Relaxed crystal structures

C5H5NBrCl (P21/m), relaxed in r2SCAN+D4:
{"group": "P2_1/m", "cell": {"a": 4.573, "b": 8.128, "c": 8.998, "beta": 101.16}, "sites": [["C", "2e", 0.1779, 0.25, 0.1253], ["C", "4f", 0.0592, 0.6053, 0.7015], ["C", "4f", 0.1022, 0.1012, 0.1842], ["H", "2e", 0.7433, 0.25, 0.4396], ["H", "4f", 0.1329, 0.4951, 0.6516], ["H", "4f", 0.1695, -0.0158, 0.1451], ["N", "2e", 0.861, 0.25, 0.3497], ["Br", "2e", 0.5303, 0.25, 0.6269], ["Cl", "2e", 0.3602, 0.25, 0.975]]}

C5H8N2Cl2 (Cmcm), relaxed in r2SCAN+D4:
{"group": "Cmcm", "cell": {"a": 6.439, "b": 10.63, "c": 10.915}, "sites": [["C", "4c", 0, 0.1438, 0.25], ["C", "8f", 0, 0.1704, 0.0259], ["C", "8f", 0, 0.3401, 0.1879], ["H", "8f", 0, 0.2488, 0.5384], ["H", "8f", 0, 0.4181, 0.1253], ["H", "16h", 0.1382, 0.1133, 0.011], ["N", "8f", 0, 0.2167, 0.1505], ["Cl", "4c", 0, 0.6568, 0.25], ["Cl", "4c", 0, 0.9864, 0.25]]}

C5H8N2BrCl (Cmcm), relaxed in r2SCAN+D4:
{"group": "Cmcm", "cell": {"a": 6.666, "b": 10.424, "c": 11.28}, "sites": [["C", "4c", 0, 0.1475, 0.25], ["C", "8f", 0, 0.1762, 0.0329], ["C", "8f", 0, 0.3484, 0.1899], ["H", "8f", 0, 0.2565, 0.5287], ["H", "8f", 0, 0.4278, 0.1293], ["H", "16h", 0.1333, 0.1181, 0.0178], ["N", "8f", 0, 0.2224, 0.1539], ["Cl", "4c", 0, 0.6746, 0.25], ["Br", "4c", 0, 0.97, 0.25]]}

(C12H8Cl)Cl (P-1), relaxed in r2SCAN+D4:
{"group": "P-1", "cell": {"a": 3.901, "b": 9.938, "c": 15.198, "alpha": 73.36, "beta": 121.23, "gamma": 87.95}, "sites": [["Cl", "2i", 0.062, 0.153, 0.8699], ["Cl", "2i", 0.1036, 0.1436, 0.0733], ["C", "2i", 0.069, 0.3404, 0.8316], ["C", "2i", -0.018, 0.1516, 0.7434], ["C", "2i", 0.0106, 0.394, 0.7285], ["C", "2i", -0.0429, 0.2871, 0.6779], ["C", "2i", 0.1177, 0.4201, 0.8961], ["C", "2i", -0.0492, 0.0303, 0.716], ["C", "2i", 0.1136, 0.5647, 0.8538], ["C", "2i", -0.1205, 0.0488, 0.613], ["C", "2i", 0.0679, 0.6223, 0.7522], ["C", "2i", -0.1573, 0.1829, 0.5431], ["C", "2i", 0.0144, 0.5388, 0.689], ["C", "2i", -0.1172, 0.302, 0.5749], ["H", "2i", 0.154, 0.3705, 0.9747], ["H", "2i", -0.0207, 0.9287, 0.7728], ["H", "2i", 0.1413, 0.6345, 0.8994], ["H", "2i", -0.1491, 0.9571, 0.5868], ["H", "2i", 0.0804, 0.7339, 0.7236], ["H", "2i", -0.2192, 0.1945, 0.4628], ["H", "2i", -0.0232, 0.5843, 0.6099], ["H", "2i", -0.1478, 0.4064, 0.5204]]}

(C12H8Cl)Cl (P-1), relaxed in HSE06+D3:
{"group": "P-1", "cell": {"a": 3.955, "b": 9.966, "c": 15.127, "alpha": 73.5, "beta": 121.82, "gamma": 87.99}, "sites": [["Cl", "2i", 0.0651, 0.1538, 0.8697], ["Cl", "2i", 0.0896, 0.1449, 0.073], ["C", "2i", 0.0656, 0.3391, 0.8318], ["C", "2i", -0.0099, 0.1515, 0.7442], ["C", "2i", 0.0087, 0.3932, 0.7284], ["C", "2i", -0.0378, 0.2863, 0.6779], ["C", "2i", 0.1096, 0.4182, 0.8967], ["C", "2i", -0.0366, 0.0303, 0.7172], ["C", "2i", 0.0992, 0.5625, 0.8542], ["C", "2i", -0.1056, 0.048, 0.6141], ["C", "2i", 0.0529, 0.6206, 0.7522], ["C", "2i", -0.1434, 0.1812, 0.5438], ["C", "2i", 0.0062, 0.5378, 0.6889], ["C", "2i", -0.1081, 0.3003, 0.575], ["H", "2i", 0.1472, 0.3678, 0.9757], ["H", "2i", -0.0069, 0.9293, 0.7746], ["H", "2i", 0.1234, 0.6321, 0.8999], ["H", "2i", -0.1315, 0.9563, 0.5881], ["H", "2i", 0.0585, 0.7325, 0.7233], ["H", "2i", -0.203, 0.1923, 0.4632], ["H", "2i", -0.0316, 0.584, 0.6095], ["H", "2i", -0.1398, 0.404, 0.5199]]}

(C12H8Cl)Cl (P-1), relaxed in r2SCAN+D4:
{"group": "P-1", "cell": {"a": 3.899, "b": 10.054, "c": 15.134, "alpha": 72.99, "beta": 110.22, "gamma": 72.36}, "sites": [["Cl", "2i", 0.0707, 0.1523, 0.8702], ["Cl", "2i", -0.0368, 0.1522, 0.0559], ["C", "2i", 0.0019, 0.3487, 0.8229], ["C", "2i", 0.051, 0.1481, 0.7517], ["C", "2i", -0.0475, 0.4047, 0.7214], ["C", "2i", -0.0224, 0.291, 0.6807], ["C", "2i", 0.0035, 0.4309, 0.8812], ["C", "2i", 0.105, 0.0181, 0.7345], ["C", "2i", -0.0523, 0.5823, 0.8327], ["C", "2i", 0.0741, 0.0356, 0.6369], ["C", "2i", -0.1035, 0.6437, 0.731], ["C", "2i", -0.005, 0.177, 0.5624], ["C", "2i", -0.1015, 0.5567, 0.6749], ["C", "2i", -0.0534, 0.3047, 0.5834], ["H", "2i", 0.0486, 0.3779, 0.9601], ["H", "2i", 0.1675, 0.9105, 0.7948], ["H", "2i", -0.048, 0.6531, 0.8749], ["H", "2i", 0.1173, 0.9364, 0.6198], ["H", "2i", -0.1406, 0.7612, 0.6962], ["H", "2i", -0.0284, 0.1877, 0.487], ["H", "2i", -0.1397, 0.6047, 0.5962], ["H", "2i", -0.1163, 0.4146, 0.5253]]}

C8H20NCl5 (P-42m), relaxed in r2SCAN+D4:
{"group": "P-42m", "cell": {"a": 7.588, "c": 6.225}, "sites": [["Cl", "1a", 0, 0, 0], ["Cl", "4i", 0.3603, 0, 0], ["N", "1b", 0.5, 0.5, 0.5], ["C", "4n", 0.6137, 0.6137, 0.6451], ["C", "4n", 0.7374, 0.7374, 0.5292], ["H", "8o", 0.6862, 0.5226, 0.7473], ["H", "4n", 0.8105, 0.8105, 0.6505], ["H", "8o", 0.8331, 0.6686, 0.4293]]}

(C12H8Cl)Cl (P-1), relaxed in r2SCAN+D4:
{"group": "P-1", "cell": {"a": 8.832, "b": 10.066, "c": 8.914, "alpha": 77.87, "beta": 47.84, "gamma": 58}, "sites": [["Cl", "2i", 0.1303, -0.0009, 0.144], ["Cl", "2i", 0.0091, 0.2, -0.1101], ["C", "2i", 0.1552, 0.1423, 0.2026], ["C", "2i", 0.2729, -0.1481, 0.2299], ["C", "2i", 0.262, 0.0783, 0.285], ["C", "2i", 0.3308, -0.0864, 0.2983], ["C", "2i", 0.0751, 0.2956, 0.1708], ["C", "2i", 0.3298, -0.3039, 0.2157], ["C", "2i", 0.107, 0.3917, 0.2265], ["C", "2i", 0.4543, -0.4048, 0.2775], ["C", "2i", 0.2144, 0.3325, 0.3089], ["C", "2i", 0.5129, -0.3479, 0.3507], ["C", "2i", 0.2916, 0.1774, 0.3394], ["C", "2i", 0.4524, -0.19, 0.3621], ["H", "2i", -0.0017, 0.335, 0.1016], ["H", "2i", 0.2796, -0.3426, 0.159], ["H", "2i", 0.0508, 0.5133, 0.2022], ["H", "2i", 0.5134, -0.5306, 0.2614], ["H", "2i", 0.2375, 0.4097, 0.3502], ["H", "2i", 0.6114, -0.4294, 0.3961], ["H", "2i", 0.3729, 0.1325, 0.405], ["H", "2i", 0.5052, -0.1478, 0.4124]]}

(C12H8Cl)Cl (P21), relaxed in r2SCAN+D4:
{"group": "P2_1", "cell": {"a": 9.242, "b": 4.958, "c": 10.649, "beta": 96.14}, "sites": [["Cl", "2a", 0.1683, 0.0463, 0.8943], ["Cl", "2a", 0.1708, 0.5, 0.0865], ["C", "2a", 0.3292, 0.1675, 0.8336], ["C", "2a", 0.1416, -0.198, 0.7716], ["C", "2a", 0.3535, 0.0311, 0.7236], ["C", "2a", 0.246, -0.1732, 0.6873], ["C", "2a", 0.4141, 0.3737, 0.8878], ["C", "2a", 0.0322, -0.3869, 0.764], ["C", "2a", 0.5342, 0.4445, 0.8265], ["C", "2a", 0.0253, -0.559, 0.6602], ["C", "2a", 0.5643, 0.3119, 0.7168], ["C", "2a", 0.1244, -0.5377, 0.5707], ["C", "2a", 0.4752, 0.1071, 0.6648], ["C", "2a", 0.2349, -0.3475, 0.5839], ["H", "2a", 0.3855, 0.4742, 0.9722], ["H", "2a", 0.9568, -0.3999, 0.8346], ["H", "2a", 0.6063, 0.6046, 0.8642], ["H", "2a", 0.9427, -0.7146, 0.6517], ["H", "2a", 0.6608, 0.3689, 0.674], ["H", "2a", 0.1158, -0.6737, 0.4907], ["H", "2a", 0.4989, 0.0022, 0.58], ["H", "2a", 0.3134, -0.3352, 0.5158]]}
